Relaxed surfaces of Hf2GaAl (P4/mmm)

Miller indices refer to the conventional cell with roughly a = 4.3 Å, c = 4.1 Å. A slab's termination, or an adsorbate's site, needn't be the most stable one. Unless it was free, the lattice is the bulk crystal's, which may come from another functional.

A (100) slab (4 Al, 4 Ga and 8 Hf atoms), relaxed in r2SCAN with the first 8 atoms held:
16
Lattice="4.1125 0 0 0 4.2185 0 0 0 29.7648" pbc="T T F"
Ga 0 0 11.719
Hf 2.056 2.109 11.719
Hf 2.056 0 13.828
Al 0 2.109 13.828
Ga 0 0 15.937
Hf 2.056 2.109 15.937
Hf 2.056 0 18.046
Al 0 2.109 18.046
Hf 2.056 2.109 7.466
Ga 0 0 7.563
Al 0 2.109 9.526
Hf 2.056 0 9.612
Ga 0 0 20.207
Hf 2.056 2.109 20.158
Hf 2.056 0 22.294
Al 0 2.109 22.257

A (111) slab (6 Al, 6 Ga and 12 Hf atoms), relaxed in r2SCAN:
24
Lattice="5.8914 0 0 2.8708 5.1447 0 0 0 27.0732" pbc="T T F"
Al 1.486 0.873 7.398
Hf 4.411 0.86 7.537
Hf 2.9 3.433 7.537
Ga 5.894 3.461 7.5
Ga 3.021 1.774 9.906
Hf 5.964 1.769 9.926
Hf 4.451 4.346 9.926
Al 7.396 4.342 9.901
Ga 0.166 0.097 12.346
Hf 3.118 0.101 12.316
Hf 1.608 2.673 12.316
Al 4.548 2.671 12.348
Al 1.643 0.965 14.725
Ga 6.025 3.538 14.727
Hf 4.583 0.962 14.757
Hf 3.073 3.534 14.757
Hf 6.118 1.866 17.147
Hf 4.611 4.434 17.147
Ga 3.17 1.861 17.167
Al 7.558 4.438 17.172
Hf 3.291 0.202 19.536
Hf 1.78 2.775 19.536
Ga 0.297 0.174 19.573
Al 4.705 2.762 19.675

A (211) slab (14 Al, 14 Ga and 28 Hf atoms), relaxed in r2SCAN:
56
Lattice="5.8914 0 0 0.2998 14.4889 0 0 0 27.0033" pbc="T T F"
Hf 3.031 0.186 7.698
Ga 0.466 14.414 7.677
Al 4.808 12.198 8.237
Hf 1.851 12.1 8.415
Al 4.629 4.718 8.458
Hf 1.601 4.934 8.501
Hf 0.158 2.336 9.124
Ga 3.093 2.522 9.209
Ga 3.145 9.588 9.212
Hf 6.028 9.746 9.207
Hf 4.582 7.184 9.932
Al 1.638 7.311 9.984
Hf 4.487 0.017 10.161
Al 1.842 14.429 10.15
Ga 0.116 4.749 10.926
Ga 0.376 12.088 10.928
Hf 3.052 4.843 10.97
Hf 3.328 12.015 10.952
Al 4.638 9.549 11.736
Hf 1.593 2.351 11.82
Al 4.56 2.417 11.763
Hf 1.69 9.624 11.76
Hf 0.206 7.169 12.617
Ga 3.165 7.217 12.592
Hf 0.374 14.437 12.713
Ga 3.324 14.424 12.682
Al 1.66 4.757 13.502
Hf 4.606 4.757 13.502
Al 1.81 12.001 13.502
Hf 4.756 12.001 13.502
Ga 0.296 9.578 14.321
Hf 3.246 9.565 14.29
Ga 0.156 2.296 14.411
Hf 3.115 2.344 14.387
Al 4.652 7.096 15.241
Hf 1.727 7.163 15.183
Hf 1.93 14.379 15.243
Al 4.874 14.453 15.267
Hf 0.269 4.67 16.033
Ga 3.205 4.765 16.078
Ga 3.244 11.915 16.075
Hf 0.293 11.988 16.051
Hf 4.725 9.497 16.842
Al 1.779 9.573 16.853
Al 1.683 2.202 17.019
Hf 4.63 2.329 17.071
Ga 0.228 6.991 17.795
Hf 3.484 14.256 17.796
Ga 0.475 14.414 17.791
Hf 3.162 7.177 17.88
Hf 1.72 4.58 18.502
Al 4.583 4.795 18.545
Hf 1.77 11.903 18.588
Al 4.704 11.805 18.767
Hf 0.29 9.328 19.305
Ga 3.154 9.588 19.326

A (311) slab (9 Al, 9 Ga and 18 Hf atoms), relaxed in r2SCAN:
36
Lattice="5.8914 0 0 -2.7209 9.7898 0 0 0 25.1514" pbc="T T F"
Al 1.612 0.381 7.622
Hf 3.119 5.618 7.633
Hf 4.45 0.648 7.655
Ga 0.297 5.288 7.67
Hf 1.728 3.049 8.65
Al 4.659 3.294 8.63
Hf 0.311 7.911 8.656
Ga 3.253 8.178 8.69
Ga 2.982 0.784 10.069
Hf 0.034 0.962 10.079
Al 1.628 5.671 10.066
Hf -1.329 5.835 10.088
Hf 3.141 3.471 11.303
Ga 0.203 3.566 11.275
Hf 1.759 8.373 11.297
Al -1.178 8.464 11.259
Hf 1.585 1.259 12.576
Al 4.531 1.259 12.576
Hf 0.225 6.154 12.576
Ga 3.171 6.154 12.576
Hf 3.2 8.837 13.849
Al 1.628 3.845 13.893
Hf 4.582 3.935 13.855
Ga 0.246 8.743 13.876
Hf 3.137 1.556 15.073
Ga 0.188 1.735 15.082
Hf 1.779 6.474 15.063
Al -1.179 6.637 15.085
Ga 3.088 4.13 16.461
Hf 0.139 4.398 16.496
Al 1.682 9.014 16.521
Hf -1.278 9.26 16.502
Hf 4.612 1.871 17.496
Al 1.559 2.138 17.53
Hf 3.222 6.69 17.519
Ga 0.153 7.021 17.481
